Relaxed structures from a DFT study of interstitial H near the interface of amorphous SiO2 on amorphous InGaZnO4

They can include metastable forms and reference structures, such as a clean host or a free molecule. Learned potentials proposed many of the starting structures, and made any amorphous part.

A periodic cell (Ga40HIn40O300Si70Zn40, charge +1), relaxed in HSE06:
491
Lattice="11 11 0 -11 11 0 0 0 26.3236" pbc="T T T"
O -6.229 10.326 0.005
Si -1.675 10.081 0.086
O -3.367 9.965 0.175
O 7.602 9.957 0.169
Si 9.278 10.122 0.161
O -1.232 11.554 0.387
O -4.273 12.897 0.411
O 6.683 12.902 0.401
O 1.556 7.509 0.533
O 4.636 14.792 0.539
O 1.555 18.495 0.513
Zn -2.228 2.252 0.587
Zn 0.428 5.822 0.587
Zn -2.142 13.155 0.579
O -6.346 14.757 0.557
Zn 0.441 16.79 0.578
O 2.183 2.514 0.719
Ga -4.713 11.158 0.714
Ga 6.254 11.156 0.701
O 9.598 11.567 0.74
O 2.177 13.501 0.717
O -8.848 10.468 0.811
O 2.201 10.464 0.836
In -5.609 5.814 0.905
In 5.381 5.793 0.893
O -1.478 6.087 0.959
O -1.469 17.033 0.97
O -4.373 7.481 1.114
O 6.601 7.465 1.113
O -0.996 9.062 1.179
O -1.021 20.024 1.15
In -2.421 18.57 1.814
In -2.4 7.625 1.851
Ga 0.939 8.722 1.935
Ga 0.943 19.702 1.911
Zn 2.996 3.883 1.981
Zn 3.009 14.874 1.968
O -1.943 3.312 2.18
O 1.063 4.752 2.181
In -9.041 12.018 2.196
In 1.952 12.01 2.212
O -1.921 14.204 2.182
O 1.059 15.723 2.186
H 9.236 11.676 2.45
O 6.017 10.728 2.453
O -4.94 10.773 2.476
O 4.325 5.4 2.671
Zn -6.352 9.374 2.732
O 4.318 16.422 2.671
O -8.247 8.455 2.827
Zn 4.612 9.365 2.78
Ga -0.29 3.623 2.853
O 2.749 8.468 2.873
Ga -0.288 14.588 2.873
O -0.005 7.491 3.102
O -10.23 10.236 3.12
O 0.787 10.255 3.13
O 6.001 13.876 3.127
O 0.006 18.482 3.09
O -4.994 13.818 3.191
O 0.488 2.026 3.294
O 0.478 12.995 3.334
O -7.47 10.93 3.363
O 3.562 10.934 3.439
O 8.858 11.742 3.362
O -7.852 13.529 3.444
O 3.151 13.519 3.432
Zn -3.129 13.484 3.46
Zn 7.86 13.565 3.487
O 8.135 8.498 3.592
O -2.834 8.551 3.646
Zn 3.649 6.957 3.743
Zn 7.52 10.294 3.706
Zn -3.565 10.31 3.842
Ga -5.448 15.487 3.794
Ga 5.552 15.521 3.784
Zn 3.667 17.986 3.77
O -3.996 5.632 3.931
Zn 0.804 5.903 3.911
O -3.985 16.584 3.911
Zn 0.816 16.891 3.882
In -5.949 12.195 4.033
In 5.116 12.224 4
Ga -8.729 9.818 4.136
Ga 2.257 9.861 4.201
O -2.421 11.838 4.24
O -5.869 8.224 4.305
O 5.128 8.195 4.365
O -0.627 4.524 4.496
O -0.625 15.516 4.502
In -0.314 0.605 4.604
In -0.347 11.611 4.662
In -1.076 19.145 4.736
Zn 6.854 7.382 4.819
In -1.053 8.166 4.771
Zn -4.16 7.406 4.861
O 2.418 6.111 4.951
O 2.406 17.134 4.952
O 6.672 11.296 5.091
Ga -8.448 13.187 5.169
Ga 2.592 13.159 5.166
O -4.799 10.894 5.273
In -2.581 4.962 5.366
O -9.293 11.548 5.406
O 1.752 11.52 5.418
O 4.746 15.536 5.445
In -2.582 15.926 5.369
O 7.365 14.156 5.499
O -6.241 15.547 5.459
O -3.697 14.155 5.597
O -0.875 20.929 5.637
O -8.461 9.012 5.718
O 2.643 8.958 5.74
O -0.419 9.823 5.725
O -2.414 6.967 5.829
O -2.434 17.941 5.798
O -6.766 12.839 5.91
O 4.284 12.804 5.893
Zn -5.884 9.331 6.002
O 0.166 6.989 6.096
O 0.154 18.088 6.118
O -1 1.845 6.181
Zn 4.731 8.873 6.177
O 1.885 14.52 6.241
O 1.851 3.536 6.26
Zn -0.148 3.638 6.305
Ga 3.152 4.957 6.304
O -0.881 12.848 6.316
Zn -0.117 14.643 6.338
Ga 3.137 15.96 6.287
In -3.063 12.246 6.362
In 7.914 12.29 6.474
Ga 1.872 18.511 6.543
Ga 1.844 7.492 6.552
Ga -5.342 14.52 6.752
Ga 5.621 14.527 6.754
O -4.753 7.949 6.99
O 6.21 7.896 7.059
O -1.551 4.777 7.276
In -8.981 10.474 7.272
In 1.992 10.479 7.29
O -1.546 15.791 7.278
O 3.011 6.386 7.447
Ga -0.994 6.61 7.515
O -2.81 10.503 7.452
O 2.967 17.354 7.459
Ga -1.015 17.639 7.508
Zn -0.949 9.816 7.602
O -6.752 10.142 7.557
O 4.261 10.118 7.573
O -4.875 12.832 7.605
O 6.114 12.882 7.624
Zn -1.064 20.862 7.571
O -4.402 4.899 7.652
O 8.052 10.588 7.692
Ga 4.522 11.938 7.662
Ga -6.501 11.966 7.662
O -4.407 15.889 7.698
Ga -3.456 8.847 7.921
O -7.021 14.88 7.896
O 3.991 14.885 7.897
Ga 7.465 8.868 7.975
O 1.57 8.607 8.187
O -8.266 12.245 8.193
O 2.76 12.248 8.174
O -1.824 19.141 8.234
O 1.599 19.623 8.213
Zn -0.639 1.654 8.339
O -1.768 8.114 8.27
Zn -5.287 6.626 8.409
O -10.727 10.974 8.358
Zn -0.639 12.652 8.353
O -2.516 13.218 8.446
O 8.505 13.248 8.446
Ga 2.383 3.007 8.454
Zn 5.738 6.58 8.49
O 0.312 10.976 8.474
Ga 2.398 14.006 8.456
Ga -3.044 4.039 8.614
Ga -3.032 15.015 8.613
O 0.543 3.237 8.723
O 0.566 14.262 8.725
O 0.385 6.137 8.764
O 0.348 17.18 8.778
In 2.297 6.956 9.419
Ga -4.198 12.479 9.404
Ga 6.818 12.458 9.415
In 2.293 17.956 9.418
O -6.647 7.63 9.504
O 4.34 7.63 9.53
O -4.147 9.12 9.619
Ga -0.216 15.689 9.649
Ga -0.217 4.67 9.657
O 6.831 9.048 9.708
In -6.248 9.608 9.733
O -5.978 11.703 9.67
O 5.045 11.685 9.661
In 4.76 9.598 9.81
Zn -6.183 15.056 9.847
Zn 4.831 15.065 9.847
O -2.049 4.912 9.915
O -4.382 14.293 9.935
O 6.632 14.292 9.927
O -2.05 15.89 9.925
Zn 0.904 9.633 10.02
Zn 0.908 20.613 9.974
O -7.897 14.005 10.247
O 3.119 14.002 10.25
O -4.699 6.125 10.426
O -4.707 17.114 10.462
O 3.498 5.537 10.579
O 3.503 16.542 10.571
O -8.151 10.115 10.739
O 2.85 10.123 10.766
O 10.314 10.364 10.821
O -3.346 11.716 10.835
In -2.662 9.695 10.936
In 8.359 9.691 10.938
O -0.703 10.345 10.879
O 7.672 11.718 10.854
In -7.856 12.109 11.007
In 3.133 12.118 11.024
O 1.388 7.986 11.1
O 1.389 18.982 11.1
Ga -3.061 5.838 11.224
Ga -3.056 16.825 11.234
O 0.534 4.965 11.318
Ga -6.214 6.724 11.322
Ga 4.774 6.715 11.348
O 0.537 15.962 11.316
O -1.227 2.508 11.432
O -1.235 13.492 11.446
Zn 2.364 4.267 11.533
Zn 2.368 15.273 11.528
O -2.019 7.269 11.687
O -2.012 18.259 11.688
Ga -0.408 0.897 11.85
In -3.26 13.633 11.829
In 7.747 13.645 11.83
Ga -0.417 11.889 11.881
O 1.286 1.591 11.991
O 1.28 12.588 12.007
O -6.245 8.483 12.059
O 4.749 8.487 12.07
O 5.723 13.497 12.346
In 0.132 6.902 12.359
O -5.28 13.496 12.354
In 0.139 17.895 12.36
Zn -0.427 3.832 12.62
O -3.393 4.626 12.572
Zn -0.435 14.829 12.614
O -3.387 15.614 12.582
In -8.3 8.908 12.737
In 2.697 8.905 12.761
O -3.421 9.482 12.846
O 7.586 9.479 12.849
O 4.576 5.703 13.083
O -7.386 12.128 13.069
O 3.613 12.14 13.08
O 4.581 16.707 13.072
O 2.201 6.85 13.389
O -1.07 11.034 13.444
O 9.936 11.031 13.402
O 2.205 17.854 13.385
O 2.465 4.164 13.462
Ga -5.243 9.189 13.536
Ga 5.761 9.193 13.543
Si -5.877 12.535 13.544
Si 5.128 12.541 13.542
O 2.472 15.168 13.459
Zn -2.485 7.891 13.553
Zn -2.481 18.885 13.552
O -0.746 5.49 13.656
O -0.589 8.376 13.713
O -5.068 11.129 13.666
O 5.933 11.131 13.658
O -0.742 16.485 13.658
O -0.585 19.378 13.699
O -9.623 10.129 13.754
O 1.371 10.124 13.768
Zn -3.091 11.188 13.825
Zn 7.915 11.192 13.798
Si 3.127 5.613 13.904
In -5.023 15.215 13.902
In 5.975 15.227 13.898
Si 3.134 16.619 13.897
In 1.919 2.053 14.004
O -2.764 13.091 14.024
In 1.918 13.069 14.015
O 8.242 13.091 14.012
O -0.129 2.678 14.145
O -0.132 13.682 14.149
Si -0.156 20.87 14.145
Si -0.159 9.865 14.169
O -4.341 7.758 14.415
O 6.652 7.756 14.411
O -6.91 9.216 14.519
O 4.088 9.219 14.524
O -5.874 13.538 14.78
O 5.14 13.545 14.777
Si -1.517 2.545 14.978
Si -1.518 13.543 14.985
Si -1.228 5.449 15.198
Si -1.229 16.448 15.197
O -2.334 6.638 15.411
O -2.339 17.638 15.399
O -1.894 4.021 15.537
O -4.628 5.302 15.529
O 3.429 5.636 15.489
O -1.892 15.021 15.546
O -4.631 16.299 15.528
O 3.435 16.64 15.483
Si -3.981 6.728 15.63
Si -3.986 17.726 15.625
O -0.629 10.012 15.73
O -0.637 21.023 15.702
O -8.875 13.001 15.971
O 2.112 12.999 15.983
O 0.045 5.689 16.142
Si -6.928 9.69 16.084
Si 4.067 9.694 16.09
O 0.038 16.703 16.144
O -1.26 1.545 16.214
O -1.255 12.542 16.219
O -5.606 10.598 16.281
O 5.388 10.603 16.277
O -8.238 10.511 16.515
O 2.756 10.509 16.525
O -3.096 10.787 16.461
O 7.901 10.788 16.455
Si -1.486 11.008 16.665
Si 9.51 11.009 16.651
Si 3.601 5.119 17.02
Si 3.599 16.125 17.014
O -4.324 7.394 17.055
O 6.675 7.391 17.051
O -6.751 8.456 17.094
O 4.249 8.458 17.096
Si -8.517 11.995 17.143
O -6.603 14.74 17.076
O 4.385 14.739 17.069
Si -4.482 11.193 17.25
Si 6.516 11.197 17.243
Si 2.474 11.993 17.155
O -4.686 12.787 17.413
O 6.31 12.791 17.403
O 2.103 4.965 17.633
Si 0.588 5.522 17.639
O 2.1 15.981 17.628
Si 0.583 16.531 17.641
Si -5.718 7.498 17.876
Si 5.283 7.497 17.874
Si 4.958 13.53 17.942
O 4.469 6.114 17.963
O -7.208 12.418 18.017
O 3.79 12.417 18.017
Si -6.037 13.529 17.952
O 4.471 17.114 17.96
O -1.08 10.771 18.198
O 9.925 10.765 18.18
O -9.726 11.92 18.21
O 1.271 11.919 18.23
O 0.57 7.009 18.283
O 0.556 18.015 18.294
O -0.397 4.558 18.494
O -0.397 15.557 18.49
O -4.518 10.529 18.723
O 6.481 10.534 18.716
Si -0.072 0.711 19.041
Si -0.079 11.717 19.06
O -0.904 2.077 19.277
O -5.25 8.079 19.322
O 5.755 8.08 19.318
O -0.914 13.082 19.288
O -5.649 14.097 19.425
O 5.351 14.099 19.413
O 2.608 8.11 19.604
O 2.594 19.127 19.603
Si 1.16 7.394 19.72
Si 1.154 18.396 19.729
Si -0.648 3.584 19.757
Si -0.656 14.593 19.758
Si -5.12 9.604 19.893
Si 5.878 9.607 19.884
O -6.644 9.965 20.323
O 4.353 9.966 20.311
O 3.127 4.023 20.449
O 3.117 15.002 20.443
O 0.177 8.414 20.493
O -10.721 11.037 20.454
O 0.268 11.046 20.479
O 0.171 19.404 20.522
O 1.344 6.042 20.57
O 1.358 17.04 20.567
O 0.659 3.531 20.691
O -1.884 4.109 20.687
O 0.65 14.534 20.693
Si -6.293 14.857 20.676
Si 4.699 14.853 20.663
O -1.886 15.137 20.686
O 5.273 5.365 20.882
Si -7.665 8.84 20.858
Si 3.343 8.836 20.855
O 5.25 16.366 20.86
Si 1.778 4.591 21.095
Si 1.776 15.585 21.093
O -4.26 9.78 21.239
O 6.735 9.784 21.232
Si 0.621 9.734 21.332
Si 0.62 20.74 21.332
O -6.952 7.671 21.74
O 4.072 7.678 21.741
O -8.809 9.604 21.705
O 2.195 9.598 21.698
O -6.034 14.013 22.029
O 4.971 14.016 22.015
Si -5.994 6.413 22.063
Si 5.029 6.421 22.076
Si -2.178 3.96 22.268
Si -2.171 15.008 22.27
O -4.527 6.961 22.413
O 6.498 6.967 22.432
O 7.548 14.018 22.528
O -3.464 14.095 22.541
O 1.922 4.739 22.69
O -0.15 9.794 22.729
O 1.919 15.733 22.688
O -0.154 20.85 22.723
O -2.095 8.025 22.836
Si -4.221 10.374 22.76
Si 6.764 10.378 22.752
O -4.876 11.849 22.848
O 6.06 11.83 22.864
O -2.085 19.099 22.949
O -0.84 3.43 23.002
O -2.473 5.401 23.01
O 8.341 10.66 23.049
Si -4.877 13.444 22.99
Si 6.11 13.428 22.983
O -0.846 14.444 22.998
O -2.423 16.46 23.012
O -2.64 10.594 23.08
Si -3.151 6.877 23.204
Si -3.132 17.918 23.243
O 4.368 5.597 23.338
O 4.365 16.579 23.325
Si -1.552 9.457 23.403
Si 9.45 9.565 23.429
O -4.892 9.386 23.823
O 6.141 9.362 23.815
Si 2.918 5.084 23.893
Si 2.917 16.073 23.89
O -5.217 13.872 24.519
O 5.781 13.892 24.505
Si -0.434 3.456 24.57
Si -0.433 14.453 24.565
O 2.343 6.359 24.731
O 2.36 17.358 24.724
O 0.729 2.372 24.844
O 2.962 3.719 24.783
O -3.433 6.92 24.811
O 0.731 13.368 24.823
O 2.958 14.71 24.782
O -3.43 17.921 24.847
O -1.308 9.395 24.99
O -1.258 20.675 25.009
O -8.173 9.102 25.074
O 2.808 9.1 25.07
O -8.017 11.94 25.102
O 2.971 11.934 25.093
O -0.125 4.944 25.173
O -0.107 15.939 25.166
O -1.872 3.178 25.306
O -1.865 14.182 25.315
Si 2.252 2.386 25.424
Si 2.241 13.379 25.42
In -2.305 5.285 25.616
In -4.817 8.464 25.606
In 6.147 8.457 25.61
In -2.301 16.261 25.613
Si 2.736 7.594 25.704
Si 2.752 18.591 25.698
Si -7.832 10.498 25.874
Si 3.166 10.496 25.863
Si -5.042 14.21 26.086
Si 5.933 14.229 26.074
O -6.695 7.295 26.17
O 4.289 7.288 26.171
O -4.12 4.552 26.314
O 4.778 10.319 26.266
O -4.121 15.551 26.31

A periodic cell (Ga40HIn40O300Si70Zn40, net moment 1 μB), relaxed in HSE06:
491
Lattice="11 11 0 -11 11 0 0 0 26.3236" pbc="T T T"
O -6.246 10.352 0.04
O -4.184 15.621 0.033
Si -1.684 10.075 0.077
Si 9.301 10.052 0.102
O 7.602 9.875 0.178
O -3.376 9.98 0.164
O -1.234 11.547 0.373
O -4.267 12.92 0.398
O 6.694 12.888 0.384
O 1.55 7.481 0.469
O 9.64 11.541 0.454
O -6.391 14.713 0.541
O 4.642 14.768 0.546
Zn 0.58 16.746 0.512
O 1.642 18.482 0.528
Zn 0.428 5.79 0.577
Zn -2.128 13.149 0.602
Zn 8.807 13.182 0.599
Ga 6.306 11.14 0.718
Ga -4.716 11.178 0.716
O 2.172 13.491 0.705
O 2.126 2.506 0.752
In 5.196 5.774 0.836
O -8.88 10.431 0.827
O 2.148 10.447 0.787
In -5.579 5.801 0.918
O -1.469 6.039 0.976
O -1.301 16.93 0.991
O -4.307 7.444 1.11
O -0.842 20.079 1.116
O -0.997 9.045 1.152
O 5.873 7.807 1.362
Ga 1.061 19.824 1.85
In -2.343 7.589 1.898
H 6.704 7.823 1.868
Ga 0.934 8.699 1.909
Zn 2.931 3.881 2.037
Zn 3.029 14.854 1.971
In -1.922 18.534 2.051
O -1.96 3.239 2.192
O 1.034 4.745 2.199
In -9.084 12.02 2.236
In 1.929 11.989 2.188
O -1.931 14.218 2.186
O 1.113 15.73 2.199
O -4.919 10.798 2.478
O 6.098 10.797 2.479
O 4.288 5.384 2.671
Zn 4.695 9.285 2.651
O 4.35 16.409 2.673
O 2.693 8.408 2.825
O -8.24 8.493 2.846
Zn -6.342 9.404 2.752
Ga -0.283 14.619 2.845
Ga -0.324 3.615 2.88
O -0.06 7.476 3.078
O 0.772 10.242 3.109
O -10.21 10.285 3.148
O 0.007 18.545 3.122
O -4.992 13.846 3.188
O 6.006 13.833 3.198
O 0.438 2.021 3.327
O 3.564 10.866 3.285
O -7.46 10.955 3.349
O 0.454 13.002 3.281
O 3.15 13.485 3.414
O -7.874 13.538 3.463
Zn -3.125 13.503 3.486
Zn 7.866 13.491 3.495
O -2.821 8.557 3.66
O 8.226 8.59 3.737
Zn 3.691 17.997 3.748
Zn 3.679 6.989 3.78
Ga -5.442 15.518 3.791
Ga 5.575 15.505 3.803
O -3.966 5.614 3.936
Zn 0.795 5.918 3.921
Zn -3.567 10.309 3.861
Zn 7.446 10.323 3.872
Zn 0.827 16.915 3.898
In -5.937 12.212 4.027
In 5.044 12.169 3.987
O -3.99 16.621 3.97
Ga 2.285 9.815 4.117
Ga -8.725 9.872 4.185
O -2.423 11.843 4.248
O -5.837 8.216 4.271
O 5.15 8.205 4.299
O 8.592 11.857 4.277
O -0.638 4.53 4.514
O -0.625 15.54 4.479
In -0.332 11.624 4.64
In -0.331 0.637 4.689
In -1.037 8.184 4.787
O 2.42 6.13 4.947
Zn -4.144 7.403 4.864
Zn 6.879 7.414 4.883
O 2.441 17.158 4.938
In -1.008 19.213 4.88
Ga -8.411 13.218 5.205
Ga 2.583 13.205 5.161
O -4.827 10.883 5.267
O 6.184 10.903 5.276
In -2.58 4.952 5.395
O -9.22 11.573 5.409
O 1.77 11.559 5.363
In -2.574 15.945 5.388
O -6.238 15.571 5.456
O 4.772 15.583 5.458
O -3.683 14.159 5.591
O 7.312 14.174 5.604
O -8.322 9.021 5.724
O 2.624 9.012 5.699
O -0.437 9.856 5.727
O -2.395 6.967 5.839
O -0.333 20.87 5.796
O -6.71 12.896 5.917
O 4.281 12.884 5.885
O -2.364 17.947 5.877
Zn -5.936 9.318 5.99
Zn 5.088 9.321 5.975
O 0.198 7.024 6.105
O 0.227 18.012 6.125
O 1.883 14.571 6.219
O -0.864 1.874 6.338
O 1.882 3.568 6.28
Ga 3.164 4.985 6.302
O -0.862 12.867 6.298
Zn -0.106 14.662 6.31
Ga 3.16 15.984 6.286
Zn -0.114 3.669 6.351
In -3.041 12.259 6.365
In 7.946 12.263 6.378
Ga 1.901 7.533 6.526
Ga 1.926 18.541 6.532
Ga -5.345 14.517 6.738
Ga 5.653 14.522 6.74
O -4.76 7.954 6.971
O 6.26 7.953 6.976
In 1.999 10.49 7.225
O -1.541 4.798 7.298
In -8.998 10.495 7.266
O -1.523 15.773 7.288
O 8.21 10.51 7.445
O 3.006 6.388 7.457
Ga -0.979 6.639 7.512
O -2.818 10.518 7.456
O 3.021 17.381 7.456
Ga -0.974 17.622 7.516
Zn -0.953 9.839 7.606
O -6.739 10.158 7.582
O 4.258 10.152 7.553
Ga 4.51 11.973 7.622
O -4.851 12.835 7.614
O 6.135 12.84 7.612
O -4.408 4.91 7.687
Ga -6.479 11.976 7.665
O -4.393 15.902 7.675
Zn -0.93 20.843 7.66
Ga -3.465 8.856 7.899
Ga 7.555 8.854 7.902
O -6.99 14.899 7.911
O 3.998 14.889 7.899
O 2.75 12.266 8.142
O 1.604 8.631 8.182
O -8.243 12.276 8.169
O 1.607 19.629 8.189
O -1.772 8.137 8.267
Zn -0.612 12.668 8.33
O -1.754 19.132 8.28
Zn -0.625 1.673 8.366
Zn -5.302 6.63 8.393
Zn 5.718 6.627 8.393
O 0.332 10.989 8.444
O -2.494 13.224 8.445
Ga 2.407 3.031 8.468
O -10.655 11.005 8.496
O 8.489 13.232 8.454
Ga 2.411 14.016 8.47
Ga -3.032 4.032 8.611
Ga -3.019 15.022 8.599
O 0.583 14.259 8.742
O 0.574 3.272 8.754
O 0.372 6.178 8.789
O 0.378 17.164 8.793
In 2.302 6.979 9.407
Ga -4.178 12.481 9.405
Ga 6.796 12.492 9.411
In 2.3 17.972 9.408
O -6.64 7.643 9.513
O 4.367 7.643 9.504
O -4.146 9.126 9.604
O 6.856 9.134 9.599
Ga -0.211 4.696 9.663
In -6.242 9.624 9.721
In 4.753 9.625 9.695
O -5.964 11.72 9.686
O 5.022 11.716 9.676
Ga -0.204 15.678 9.659
Zn -6.156 15.091 9.83
Zn 4.833 15.094 9.826
O -2.045 4.892 9.934
O -4.36 14.301 9.932
O 6.625 14.31 9.937
O -2.039 15.889 9.923
Zn 0.936 9.652 9.983
Zn 0.938 20.655 10.014
O -7.868 14.02 10.261
O 3.13 14.01 10.258
O -4.697 6.136 10.438
O -4.7 17.125 10.431
O 3.498 5.565 10.572
O 3.502 16.556 10.571
O 2.866 10.122 10.747
O -8.13 10.127 10.76
O -3.324 11.716 10.838
O 7.662 11.728 10.837
In -2.643 9.68 10.903
In 8.344 9.699 10.909
O -0.687 10.343 10.85
O 10.304 10.343 10.867
In -7.832 12.125 11.016
In 3.173 12.116 11.017
O 1.394 7.998 11.1
O 1.398 18.995 11.101
Ga -3.06 5.837 11.223
Ga -3.058 16.828 11.214
O 0.54 4.974 11.33
Ga -6.212 6.733 11.321
Ga 4.788 6.736 11.317
O 0.544 15.965 11.326
O -1.221 2.5 11.447
O -1.217 13.499 11.443
Zn 2.376 4.288 11.526
Zn 2.379 15.279 11.527
O -2.012 7.271 11.68
O -2.013 18.258 11.677
In -3.246 13.65 11.812
In 7.752 13.653 11.819
Ga -0.404 0.89 11.862
Ga -0.403 11.886 11.852
O 1.295 1.577 11.999
O 1.297 12.574 11.996
O -6.245 8.479 12.075
O 4.752 8.478 12.074
In 0.136 17.9 12.347
In 0.138 6.906 12.355
O -5.263 13.491 12.358
O 5.735 13.494 12.359
Zn -0.421 3.833 12.621
O -3.391 4.629 12.578
Zn -0.421 14.83 12.62
O -3.388 15.625 12.572
In -8.295 8.906 12.74
In 2.701 8.909 12.733
O -3.426 9.475 12.811
O 7.575 9.48 12.818
O 4.577 5.702 13.075
O -7.375 12.135 13.082
O 3.626 12.134 13.082
O 4.577 16.705 13.079
O 2.201 6.852 13.389
O -1.058 11.032 13.418
O 9.94 11.037 13.427
O 2.2 17.851 13.388
O 2.468 4.165 13.459
Zn -2.485 7.896 13.541
Ga -5.239 9.192 13.537
Ga 5.756 9.193 13.535
O 2.471 15.164 13.46
Zn -2.487 18.892 13.529
Si -5.863 12.537 13.552
Si 5.137 12.538 13.552
O -0.758 5.493 13.652
O -0.592 8.375 13.712
O -5.059 11.126 13.676
O 5.941 11.128 13.673
Zn -3.078 11.192 13.738
O -0.745 16.488 13.654
O -0.593 19.374 13.695
O -9.624 10.114 13.766
O 1.377 10.116 13.771
Zn 7.92 11.193 13.765
Si 3.13 5.617 13.897
In -5.024 15.223 13.888
In 5.975 15.226 13.894
Si 3.129 16.616 13.899
In 1.925 2.06 14.004
O -2.758 13.085 14
In 1.92 13.056 14
O 8.245 13.091 14.009
O -0.123 2.682 14.153
Si -0.157 9.866 14.16
O -0.127 13.679 14.153
Si -0.158 20.861 14.151
O -4.323 7.78 14.431
O 6.669 7.772 14.415
O -6.907 9.217 14.525
O 4.083 9.222 14.523
O -5.857 13.544 14.785
O 5.146 13.544 14.786
Si -1.515 2.537 14.977
Si -1.523 13.537 14.971
Si -1.232 5.444 15.194
Si -1.236 16.439 15.19
O -2.334 6.632 15.427
O -2.334 17.633 15.41
O -1.891 4.014 15.542
O -4.637 5.314 15.522
O 3.424 5.634 15.486
O -1.911 15.014 15.526
O -4.637 16.309 15.517
O 3.422 16.64 15.488
Si -3.979 6.733 15.637
Si -3.98 17.73 15.622
O -0.64 10.02 15.718
O -0.644 21 15.708
O -8.886 12.993 15.976
O 2.123 12.995 15.969
O 0.049 5.689 16.128
Si -6.932 9.688 16.089
Si 4.057 9.695 16.087
O 0.034 16.661 16.143
O -1.264 1.528 16.21
O -1.276 12.542 16.214
O -5.616 10.6 16.294
O 5.371 10.613 16.278
O -8.246 10.503 16.523
O 2.745 10.506 16.54
O -3.103 10.772 16.499
O 7.891 10.776 16.463
Si 9.501 10.992 16.648
Si -1.496 11.008 16.663
Si 3.594 5.117 17.014
O 6.672 7.391 17.049
Si 3.592 16.119 17.015
O -4.33 7.387 17.068
O -6.757 8.453 17.098
O 4.246 8.459 17.094
Si -8.529 11.987 17.148
O -6.614 14.735 17.078
O 4.392 14.741 17.069
Si 6.506 11.194 17.239
Si 2.471 11.999 17.152
Si -4.491 11.19 17.263
O -4.694 12.786 17.418
O 6.311 12.789 17.409
O 2.096 4.966 17.633
Si 0.576 5.509 17.628
O 2.095 15.953 17.631
Si 0.578 16.504 17.639
Si -5.727 7.494 17.882
Si 5.278 7.491 17.866
Si 4.959 13.529 17.941
O 4.463 6.11 17.957
O -7.22 12.415 18.022
O 3.787 12.42 18.017
Si -6.048 13.524 17.951
O 4.456 17.112 17.966
O 9.921 10.735 18.175
O -1.07 10.781 18.193
O -9.735 11.906 18.221
O 1.263 11.96 18.226
O 0.536 6.985 18.298
O 0.562 17.998 18.267
O -0.416 4.528 18.457
O -0.406 15.552 18.511
O -4.547 10.539 18.743
O 6.457 10.525 18.71
Si -0.089 0.689 19.037
Si -0.082 11.732 19.059
O -0.941 2.047 19.25
O -5.267 8.082 19.33
O 5.746 8.065 19.315
O -0.932 13.086 19.32
O -5.658 14.088 19.426
O 5.347 14.098 19.414
O 2.579 8.085 19.605
O 2.587 19.107 19.601
Si -0.67 3.554 19.718
Si 1.132 7.37 19.732
Si 1.143 18.384 19.706
Si -0.67 14.599 19.788
Si -5.149 9.607 19.906
Si 5.862 9.593 19.875
O 4.336 9.94 20.309
O -6.677 9.958 20.334
O 3.118 4.02 20.443
O 3.108 15.013 20.425
O 0.157 8.399 20.505
O -10.748 11.028 20.462
O 0.279 11.038 20.462
O 0.146 19.396 20.473
O 0.651 3.484 20.63
O 1.316 6.016 20.585
O 1.33 17.034 20.559
O -1.888 4.09 20.661
O 0.642 14.529 20.715
Si -6.305 14.841 20.678
Si 4.688 14.856 20.657
O -1.889 15.167 20.723
O 5.269 5.347 20.886
Si -7.687 8.823 20.864
Si 3.321 8.814 20.851
O 5.247 16.367 20.854
Si 1.747 4.549 21.073
Si 1.771 15.588 21.09
O 6.731 9.776 21.212
Si 0.608 9.729 21.326
O -4.298 9.789 21.258
Si 0.585 20.712 21.318
O -6.963 7.66 21.747
O 4.035 7.65 21.736
O -8.846 9.573 21.704
O 2.18 9.582 21.697
O -6.054 13.988 22.027
O 4.943 14.019 22.013
Si -5.991 6.409 22.062
Si 4.967 6.382 22.087
Si -2.182 3.96 22.244
Si -2.203 14.992 22.302
O -4.526 6.961 22.408
O 6.411 6.922 22.527
O -3.479 14.042 22.509
O 7.521 14.051 22.506
O 1.844 4.629 22.674
O -0.168 9.817 22.718
Si 6.744 10.379 22.728
O 1.932 15.746 22.68
O -0.207 20.769 22.7
O -2.106 8.044 22.808
Si -4.245 10.371 22.783
O 6.076 11.845 22.818
O -4.92 11.837 22.907
O -2.168 19.016 22.906
O -0.866 3.401 22.992
O -2.447 5.416 22.952
Si -4.897 13.436 22.999
Si 6.097 13.439 22.97
O -0.875 14.425 23.013
O -2.661 10.608 23.075
O 8.32 10.599 23.069
O -2.516 16.402 23.118
Si -3.137 6.874 23.181
O 4.27 5.534 23.302
O 4.382 16.564 23.323
Si -3.213 17.874 23.318
Si -1.569 9.47 23.389
Si 9.401 9.461 23.407
O -4.89 9.368 23.846
O 6.055 9.388 23.771
Si 2.817 5.057 23.867
Si 2.932 16.065 23.886
O -5.201 13.928 24.516
O 5.769 13.879 24.497
Si -0.465 3.43 24.565
O 2.213 6.389 24.591
Si -0.432 14.462 24.572
O 2.396 17.354 24.726
O 0.696 2.345 24.844
O 2.884 3.743 24.829
O -3.4 6.902 24.791
O 0.722 13.36 24.817
O 2.957 14.7 24.773
O -3.498 17.953 24.936
O 2.807 9.108 25.026
O -1.328 9.394 24.974
O -1.319 20.438 24.982
O -8.144 9.103 25.078
O -8.047 11.944 25.144
O 2.974 11.931 25.076
O -0.061 15.945 25.12
O -0.131 4.918 25.16
O -1.898 3.175 25.313
Si 2.235 13.37 25.411
O -1.857 14.221 25.358
Si 2.202 2.384 25.457
In -2.308 5.269 25.63
Si 2.676 7.579 25.59
In -4.762 8.44 25.623
In 6.048 8.519 25.572
In -2.301 16.278 25.702
Si 2.808 18.587 25.695
Si 3.15 10.493 25.849
O 4.246 7.186 25.931
Si -7.839 10.495 25.898
Si -5.052 14.229 26.096
Si 5.935 14.209 26.068
O -6.636 7.29 26.152
O -4.131 4.543 26.295
O 4.768 10.319 26.288
